Relaxed structures: Fd-3m NdPt2(111) on R-3m Ba3Nb2O8(0001)

4 cells of NdPt2(111) on 3 of Ba3Nb2O8(0001), with [1-10] along [10-10]; the film is strained by −5.0% and −5.0% in the plane and +5.0% along its normal. The learned potential PET-MAD placed the film on the substrate, for up to three pairs of terminations. DFT then relaxed up to 6 Å on each side of the interface, with the rest of the substrate held and the rest of the film rigid, and the same atoms of each slab alone.

The interface (27 Ba, 18 Nb, 24 Nd, 72 O and 48 Pt atoms), relaxed in r2SCAN+rVV10:
189
Lattice="0 10.4028 0 -9.0091 -5.2014 0 0 0 50.4" pbc="T T F"
Ba -6.009 -0.001 7.447
Ba -0.003 -0.001 7.447
Ba -3.006 5.2 7.447
O -7.261 -2.261 8.049
O -3.414 0.047 8.025
O -7.341 2.223 8.038
O -1.335 2.223 8.038
O -4.258 2.94 8.049
O -6.417 5.249 8.025
O -0.411 5.249 8.025
O -4.338 7.424 8.038
O -1.255 8.142 8.049
Nb -3.003 1.732 8.659
Nb -6.006 6.933 8.659
Nb 0 6.933 8.659
O -5.997 -0.011 9.881
O -9.001 5.19 9.881
O -2.994 5.19 9.881
Ba -3.01 -1.724 10.097
Ba -6.013 3.478 10.097
Ba -0.007 3.478 10.097
O -9.002 1.703 10.505
O -2.996 1.703 10.505
O -5.999 6.904 10.505
Nb -6.006 0 11.728
Nb 0 0 11.728
Nb -3.003 5.202 11.728
O -7.514 -0.871 12.342
O -4.498 -0.871 12.342
O -1.508 -0.871 12.342
O -6.006 1.741 12.342
O 0 1.741 12.342
O -7.501 4.331 12.342
O -4.511 4.331 12.342
O -1.495 4.331 12.342
O -3.003 6.943 12.342
Ba -6.006 -3.468 13.039
Ba -3.003 1.734 13.039
Ba 0 6.935 13.039
Ba -3.003 -1.734 14.433
Ba -6.006 3.468 14.433
Ba 0 3.468 14.433
O -7.501 -4.331 15.13
O -6.006 -1.741 15.13
O -7.514 0.871 15.13
O -4.498 0.871 15.13
O -1.508 0.871 15.13
O -3.003 3.46 15.13
O -4.511 6.072 15.13
O -1.495 6.072 15.13
O 0 8.662 15.13
Nb -6.006 0 15.754
Nb 0 0 15.754
Nb -3.003 5.201 15.754
O -3.003 -1.734 16.994
O -6.006 3.468 16.994
O 0 3.468 16.994
Ba -6.006 -3.468 17.294
Ba -3.003 1.734 17.294
Ba 0 6.935 17.294
O -6.006 0 17.594
O 0 0 17.594
O -3.003 5.201 17.594
Nb -3.003 -1.734 18.834
Nb -6.006 3.468 18.834
Nb 0 3.468 18.834
O -7.501 -2.604 19.458
O -4.511 -2.604 19.458
O -3.003 0.007 19.458
O -7.514 2.597 19.458
O -4.498 2.597 19.458
O -1.508 2.597 19.458
O -6.006 5.209 19.458
O 0 5.209 19.458
O -1.495 7.798 19.458
Ba -6.006 0 20.155
Ba 0 0 20.155
Ba -3.003 5.201 20.155
Ba -6.006 -3.468 21.549
Ba -3.003 1.734 21.549
Ba 0 6.935 21.549
O -7.501 -0.863 22.246
O -4.511 -0.863 22.246
O -1.495 -0.863 22.246
O -6.006 1.726 22.246
O 0 1.726 22.246
O -7.514 4.338 22.246
O -4.498 4.338 22.246
O -1.508 4.338 22.246
O -3.003 6.928 22.246
Nb -9.007 -1.724 22.854
Nb -6.014 3.468 22.851
Nb -2.999 8.664 22.853
O -2.994 1.777 24.232
O -0.037 7.003 24.166
O -6.022 -3.421 24.267
Ba -5.984 -0.053 24.427
Ba -8.99 5.166 24.421
Ba -2.99 5.166 24.423
O -8.976 -1.577 24.68
O -6.129 3.516 24.676
O -2.988 8.629 24.681
Nb -9.004 1.726 26.003
Nb -2.988 1.728 26.077
Nb -5.999 6.928 26.107
O -1.443 0.786 26.529
O -4.574 0.857 26.532
O -2.951 3.53 26.558
O -7.53 -4.329 26.725
O -4.491 6.022 26.714
O -5.97 -1.731 26.75
O -7.522 0.898 26.773
O -1.441 6.067 26.806
O -0.013 8.601 26.825
Ba -8.961 -1.715 27.208
Ba -6.028 3.458 27.195
Ba -2.977 8.609 27.208
Nd -5.738 -0.08 28.688
Nd -0.043 0.237 28.687
Nd -3.181 5.012 28.685
Nd -8.987 1.73 29.237
Pt -2.884 0.194 29.648
Pt -4.369 2.415 29.669
Pt -1.695 2.59 29.668
Pt -6.857 3.299 30.144
Pt -8.699 -0.885 30.169
Pt -2.372 8.007 30.178
Pt -6.552 -2.015 31.159
Pt -6.767 0.754 31.203
Pt -1.942 5.499 31.188
Pt -6.944 5.711 31.175
Pt -4.429 6.716 31.177
Pt -0.209 9.351 31.212
Nd -4.125 -0.703 32.006
Nd -0.294 1.954 32.02
Nd -4.511 3.952 32.02
Nd -8.996 1.723 32.803
Pt -5.981 6.934 33.443
Pt -1.535 -0.797 33.489
Pt -5.896 1.765 33.495
Pt -1.499 4.252 33.492
Nd -7.333 -0.947 33.972
Nd -7.479 4.492 33.983
Nd -3.122 6.853 33.979
Nd -2.981 1.731 34.235
Pt -7.478 -3.463 35.8
Pt -5.226 -2.162 35.795
Pt -2.974 -0.862 35.8
Pt -5.225 0.439 35.795
Pt -0.722 0.439 35.795
Pt -7.478 1.738 35.8
Pt -5.226 3.039 35.795
Pt -0.72 3.04 35.795
Pt -2.974 4.339 35.8
Pt -5.225 5.641 35.795
Pt -0.722 5.64 35.795
Pt -0.72 8.242 35.795
Nd -7.482 -0.86 37.525
Nd -2.977 1.741 37.525
Nd -7.482 4.342 37.525
Nd -2.977 6.943 37.525
Pt -8.984 -3.462 38.144
Pt -4.479 -0.861 38.144
Pt -8.984 1.74 38.144
Pt -4.479 4.34 38.144
Nd -5.983 1.74 38.907
Nd -1.479 4.34 38.907
Nd -5.983 6.941 38.907
Nd -1.479 9.542 38.907
Pt -8.249 -2.153 40.508
Pt -5.982 -0.878 40.495
Pt -8.22 0.449 40.502
Pt -3.745 0.448 40.508
Pt -1.477 1.723 40.495
Pt -8.249 3.048 40.508
Pt -3.716 3.05 40.502
Pt -5.982 4.324 40.495
Pt -3.745 5.649 40.508
Pt -8.22 5.65 40.502
Pt -1.477 6.924 40.495
Pt -3.716 8.251 40.502
Nd -5.981 -3.449 42.601
Nd -1.476 -0.848 42.601
Nd -5.981 1.753 42.601
Nd -1.476 4.353 42.601
Pt -7.472 -0.848 42.793
Pt -2.968 1.752 42.793
Pt -7.472 4.353 42.793
Pt -2.968 6.954 42.793

The strained slab of Fd-3m NdPt2(111) alone (24 Nd and 48 Pt atoms), relaxed in r2SCAN+rVV10:
72
Lattice="0 10.4028 0 -9.0091 -5.2014 0 0 0 26.88" pbc="T T F"
Nd -8.968 1.72 7.048
Nd -8.977 -3.463 7.079
Nd -4.456 -0.878 7.063
Nd -4.48 4.316 7.078
Pt -6.909 -2.271 8.7
Pt -8.972 -0.67 8.662
Pt -6.554 0.312 8.681
Pt -2.389 0.331 8.673
Pt -4.459 1.917 8.681
Pt -6.896 2.929 8.661
Pt -2.051 2.917 8.709
Pt -8.957 4.527 8.681
Pt -6.545 5.515 8.71
Pt -2.404 5.535 8.691
Pt -4.462 7.139 8.68
Pt -2.039 8.117 8.674
Nd -8.967 -3.483 10.415
Nd -4.46 -0.872 10.398
Nd -8.962 1.725 10.385
Nd -4.458 4.32 10.415
Pt -5.967 1.733 11.03
Pt -1.448 4.332 11.034
Pt -5.956 6.931 11.037
Pt -1.461 9.529 11.03
Nd -7.461 -0.868 11.677
Nd -2.958 1.731 11.682
Nd -7.463 4.33 11.681
Nd -2.954 6.934 11.675
Pt -7.46 -3.471 13.365
Pt -5.208 -2.17 13.361
Pt -2.956 -0.87 13.365
Pt -5.207 0.431 13.361
Pt -0.703 0.431 13.361
Pt -7.46 1.731 13.365
Pt -5.208 3.031 13.361
Pt -0.702 3.032 13.361
Pt -2.956 4.331 13.365
Pt -5.207 5.633 13.361
Pt -0.703 5.632 13.361
Pt -0.702 8.233 13.361
Nd -7.463 -0.867 15.09
Nd -2.959 1.733 15.09
Nd -7.463 4.334 15.09
Nd -2.959 6.935 15.09
Pt -8.966 -3.47 15.71
Pt -4.461 -0.869 15.71
Pt -8.966 1.732 15.71
Pt -4.461 4.332 15.71
Nd -5.965 1.732 16.473
Nd -1.46 4.332 16.473
Nd -5.965 6.933 16.473
Nd -1.46 9.534 16.473
Pt -8.231 -2.161 18.073
Pt -5.963 -0.886 18.06
Pt -8.202 0.441 18.068
Pt -3.727 0.44 18.073
Pt -1.459 1.715 18.06
Pt -8.231 3.04 18.073
Pt -3.697 3.042 18.068
Pt -5.963 4.316 18.06
Pt -8.202 5.642 18.068
Pt -3.727 5.641 18.073
Pt -1.459 6.916 18.06
Pt -3.697 8.243 18.068
Nd -5.963 1.744 20.167
Nd -1.458 4.345 20.167
Nd -5.963 6.946 20.167
Nd -1.458 9.547 20.167
Pt -7.454 -0.856 20.359
Pt -2.95 1.744 20.359
Pt -7.454 4.345 20.359
Pt -2.95 6.946 20.359

The strained slab of Fd-3m NdPt2(111) alone (24 Nd and 48 Pt atoms), relaxed in r2SCAN+rVV10:
72
Lattice="0 10.4028 0 -9.0091 -5.2014 0 0 0 28" pbc="T T F"
Nd -6.497 -0.013 6.768
Pt -4.996 3.552 7.584
Pt -4.525 6.207 7.685
Nd -1.62 6.728 7.66
Pt -6.771 -2.679 7.938
Pt -4.376 -1.506 7.888
Nd -2.232 1.907 7.865
Pt -8.954 -1.012 8.082
Pt -1.759 -0.874 8.068
Nd -7.493 4.77 8.324
Pt -5.05 1.183 8.841
Pt -2.807 4.459 9.029
Nd -6.779 -0.749 10.243
Pt -0.897 0.416 10.243
Pt -7.551 2.118 10.23
Pt -5.253 3.592 10.213
Pt -3.474 -0.672 10.275
Pt -0.69 5.651 10.282
Pt -0.925 3.06 10.38
Nd -4.25 6.683 10.396
Pt -1.168 8.221 10.368
Pt -7.506 -3.519 10.489
Nd -3.324 1.911 11.524
Nd -7.672 4.416 11.978
Pt -4.844 -0.769 12.543
Pt -0.199 7.007 12.546
Pt -0.316 1.718 12.604
Pt -4.74 4.489 12.623
Nd -1.944 -0.98 13.026
Nd -1.631 4.542 12.971
Nd -6.336 1.655 13.112
Nd -6.302 -3.207 13.196
Pt -8.526 -4.684 14.889
Pt -8.527 -2.085 14.889
Pt -4.021 -2.084 14.889
Pt -6.274 -0.785 14.893
Pt -8.526 0.517 14.889
Pt -4.022 0.516 14.889
Pt -1.77 1.816 14.893
Pt -8.527 3.117 14.889
Pt -4.021 3.118 14.889
Pt -6.274 4.417 14.893
Pt -4.022 5.717 14.889
Pt -1.77 7.017 14.893
Nd -6.278 -3.382 16.624
Nd -1.773 -0.781 16.624
Nd -6.278 1.819 16.624
Nd -1.773 4.42 16.624
Pt -7.783 -0.781 17.239
Pt -3.278 1.82 17.239
Pt -7.783 4.42 17.239
Pt -3.278 7.021 17.239
Nd -4.776 -0.782 17.922
Nd -0.271 1.819 17.922
Nd -4.776 4.42 17.922
Nd -0.271 7.02 17.922
Pt -7.019 -2.089 19.668
Pt -7.016 0.517 19.685
Pt -2.514 0.512 19.668
Pt -4.769 1.817 19.699
Pt -7.019 3.113 19.668
Pt -2.511 3.118 19.685
Pt -0.265 4.418 19.699
Pt -7.016 5.719 19.685
Pt -2.514 5.713 19.668
Pt -4.769 7.018 19.699
Pt -2.511 8.319 19.685
Pt -0.265 9.619 19.699
Nd -4.775 -0.779 21.293
Nd -0.27 1.822 21.293
Nd -4.775 4.423 21.293
Nd -0.27 7.023 21.293

The interface (27 Ba, 18 Nb, 24 Nd, 72 O and 48 Pt atoms), relaxed in r2SCAN+rVV10:
189
Lattice="0 10.4028 0 -9.0091 -5.2014 0 0 0 50.4" pbc="T T F"
Ba -6.009 -0.001 7.564
Ba -0.003 -0.001 7.564
Ba -3.006 5.2 7.564
O -3.414 0.047 8.141
O -6.417 5.249 8.141
O -0.411 5.249 8.141
O -7.261 -2.261 8.165
O -7.341 2.223 8.155
O -1.335 2.223 8.155
O -4.258 2.94 8.165
O -4.338 7.424 8.155
O -1.255 8.142 8.165
Nb -3.003 1.732 8.775
Nb -6.006 6.933 8.775
Nb 0 6.933 8.775
O -5.997 -0.011 9.998
O -9.001 5.19 9.998
O -2.994 5.19 9.998
Ba -3.01 -1.724 10.214
Ba -6.013 3.478 10.214
Ba -0.007 3.478 10.214
O -9.002 1.703 10.622
O -2.996 1.703 10.622
O -5.999 6.904 10.622
Nb -6.006 0 11.844
Nb 0 0 11.844
Nb -3.003 5.202 11.844
O -7.514 -0.871 12.459
O -4.498 -0.871 12.459
O -1.508 -0.871 12.459
O -6.006 1.741 12.459
O 0 1.741 12.459
O -7.501 4.331 12.459
O -4.511 4.331 12.459
O -1.495 4.331 12.459
O -3.003 6.943 12.459
Ba -6.006 -3.468 13.155
Ba -3.003 1.734 13.155
Ba 0 6.935 13.155
Ba -3.003 -1.734 14.55
Ba -6.006 3.468 14.55
Ba 0 3.468 14.55
O -7.501 -4.331 15.246
O -6.006 -1.741 15.246
O -7.514 0.871 15.246
O -4.498 0.871 15.246
O -1.508 0.871 15.246
O -3.003 3.46 15.246
O -4.511 6.072 15.246
O -1.495 6.072 15.246
O 0 8.662 15.246
Nb -6.006 0 15.871
Nb 0 0 15.871
Nb -3.003 5.201 15.871
O -3.003 -1.734 17.111
O -6.006 3.468 17.111
O 0 3.468 17.111
Ba -6.006 -3.468 17.411
Ba -3.003 1.734 17.411
Ba 0 6.935 17.411
O -6.006 0 17.711
O 0 0 17.711
O -3.003 5.201 17.711
Nb -3.003 -1.734 18.95
Nb -6.006 3.468 18.95
Nb 0 3.468 18.95
O -7.501 -2.604 19.575
O -4.511 -2.604 19.575
O -3.003 0.007 19.575
O -7.514 2.597 19.575
O -4.498 2.597 19.575
O -1.508 2.597 19.575
O -6.006 5.209 19.575
O 0 5.209 19.575
O -1.495 7.798 19.575
Ba -6.006 0 20.272
Ba 0 0 20.272
Ba -3.003 5.201 20.272
Ba -6.006 -3.468 21.666
Ba -3.003 1.734 21.666
Ba 0 6.935 21.666
O -7.501 -0.863 22.363
O -4.511 -0.863 22.363
O -1.495 -0.863 22.363
O -6.006 1.726 22.363
O 0 1.726 22.363
O -7.514 4.338 22.363
O -4.498 4.338 22.363
O -1.508 4.338 22.363
O -3.003 6.928 22.363
Nb -9.007 -1.726 22.999
Nb -5.998 3.467 23.008
Nb -3.011 8.655 22.991
O -3.366 2.223 24.22
O -0.09 6.512 24.255
O -5.643 6.911 24.284
Ba -6.088 -0.006 24.475
Ba -8.899 5.202 24.459
Ba -3.037 5.195 24.493
O -8.864 -1.784 24.836
O -6.177 3.536 24.837
O -3.027 8.573 24.823
Nb -3.166 1.888 26.02
Nb -0.08 6.8 26.068
Nb -5.826 6.945 26.11
O -1.63 0.896 26.234
O -0.092 8.601 26.429
O -7.432 -4.259 26.547
O -4.607 0.811 26.516
O -5.897 -1.712 26.772
O -7.493 0.958 26.796
O -2.767 3.551 26.758
O -1.639 6.158 26.83
O -4.563 5.86 26.921
Ba -2.671 -1.421 27.299
Ba -0.056 2.827 27.365
Ba -6.653 3.755 27.492
Nd -6.026 0.045 28.389
Nd -2.894 5.182 28.625
Pt -3.352 1.129 29.532
Pt -3.203 7.217 30.544
Nd -6.19 6.512 30.569
Nd -1.29 9.478 30.589
Pt -7.448 -1.26 30.67
Pt -7.468 3.878 30.85
Nd -1.008 2.52 31.033
Nd -8.859 1.193 31.268
Nd -4.692 3.041 31.25
Nd -4.6 -0.804 31.482
Pt -2.488 5.067 31.96
Pt -6.916 -2.562 33.122
Pt -2.264 0.104 33.127
Pt -4.564 6.551 33.071
Pt -0.219 4.105 33.238
Pt -6.827 5.22 33.18
Pt -2.318 7.771 33.168
Pt -0.054 9.092 33.22
Pt -6.822 2.616 33.322
Pt -6.881 0.016 33.354
Pt -2.463 2.736 33.431
Pt -4.574 1.248 33.555
Nd -0.083 1.383 34.634
Nd -4.606 4.072 34.764
Nd -0.18 6.569 34.827
Nd -4.581 -1.354 34.882
Pt -6.13 6.576 35.546
Pt -1.618 4.042 35.625
Pt -1.612 9.173 35.559
Pt -6.187 1.375 35.668
Nd -7.626 -1.224 36.209
Nd -3.122 1.377 36.209
Nd -7.626 3.978 36.209
Nd -3.122 6.578 36.209
Pt -7.624 -3.825 37.916
Pt -5.372 -2.524 37.912
Pt -3.119 -1.224 37.916
Pt -5.37 0.077 37.912
Pt -0.867 0.076 37.912
Pt -7.624 1.377 37.916
Pt -5.372 2.677 37.912
Pt -0.866 2.678 37.912
Pt -3.119 3.977 37.916
Pt -5.37 5.279 37.912
Pt -0.867 5.278 37.912
Pt -0.866 7.88 37.912
Nd -7.627 -1.222 39.686
Nd -3.123 1.378 39.686
Nd -7.627 3.979 39.686
Nd -3.123 6.58 39.686
Pt -4.625 -1.224 40.222
Pt -0.12 1.377 40.222
Pt -4.625 3.978 40.222
Pt -0.12 6.579 40.222
Nd -6.128 1.377 41.246
Nd -1.623 3.977 41.246
Nd -6.128 6.578 41.246
Nd -1.623 9.179 41.246
Pt -8.37 -2.515 42.576
Pt -6.134 -1.226 42.573
Pt -8.37 0.065 42.573
Pt -3.865 0.085 42.576
Pt -1.629 1.375 42.573
Pt -8.37 2.686 42.576
Pt -3.865 2.665 42.573
Pt -6.134 3.976 42.573
Pt -8.37 5.266 42.573
Pt -3.865 5.287 42.576
Pt -1.629 6.576 42.573
Pt -3.865 7.867 42.573

The strained slab of Fd-3m NdPt2(111) alone (24 Nd and 48 Pt atoms), relaxed in r2SCAN+rVV10:
72
Lattice="0 10.4028 0 -9.0091 -5.2014 0 0 0 28" pbc="T T F"
Nd -6.667 1.962 7.172
Nd -2.113 5.256 7.687
Pt -3.866 1.421 7.87
Pt -8.002 -0.523 7.952
Nd -1.498 9.411 8.802
Nd -6.136 6.38 8.888
Pt -3.315 7.239 9.226
Pt -7.443 3.737 9.273
Nd -5.089 -0.609 9.555
Nd -0.558 2.577 9.593
Nd -4.516 3.214 9.832
Nd -8.719 1.161 10.034
Pt -2.351 5.1 10.564
Pt -7.004 -2.568 11.278
Pt -2.348 0.064 11.3
Pt -0.107 9.138 11.489
Pt -6.845 5.222 11.551
Pt -4.592 6.527 11.566
Pt -2.297 7.735 11.719
Pt -6.845 2.632 11.865
Pt -2.373 2.674 11.879
Pt -0.166 4.106 11.944
Pt -6.816 -0.043 11.965
Pt -4.559 1.269 11.95
Nd -0.08 1.315 13.062
Nd -4.538 -1.375 13.169
Nd -4.6 4.071 13.268
Nd -0.167 6.636 13.421
Pt -6.143 6.596 13.989
Pt -1.597 9.234 13.998
Pt -1.684 4.037 14.128
Pt -6.124 1.407 14.157
Nd -7.627 -1.214 14.689
Nd -3.122 1.387 14.689
Nd -7.627 3.987 14.689
Nd -3.122 6.588 14.689
Pt -7.624 -3.815 16.396
Pt -5.372 -2.514 16.392
Pt -3.12 -1.214 16.396
Pt -5.371 0.087 16.392
Pt -0.868 0.086 16.392
Pt -7.624 1.386 16.396
Pt -5.372 2.687 16.392
Pt -0.866 2.688 16.392
Pt -3.12 3.987 16.396
Pt -5.371 5.289 16.392
Pt -0.868 5.288 16.392
Pt -0.866 7.889 16.392
Nd -7.628 -1.212 18.166
Nd -3.123 1.388 18.166
Nd -7.628 3.989 18.166
Nd -3.123 6.59 18.166
Pt -4.626 -1.214 18.702
Pt -0.121 1.387 18.702
Pt -4.626 3.988 18.702
Pt -0.121 6.588 18.702
Nd -6.129 1.387 19.726
Nd -1.624 3.987 19.726
Nd -6.129 6.588 19.726
Nd -1.624 9.189 19.726
Pt -8.37 -2.505 21.056
Pt -6.134 -1.216 21.053
Pt -8.37 0.075 21.053
Pt -3.865 0.095 21.056
Pt -1.63 1.385 21.053
Pt -8.37 2.696 21.056
Pt -3.866 2.675 21.053
Pt -6.134 3.986 21.053
Pt -8.37 5.276 21.053
Pt -3.865 5.297 21.056
Pt -1.63 6.586 21.053
Pt -3.866 7.877 21.053
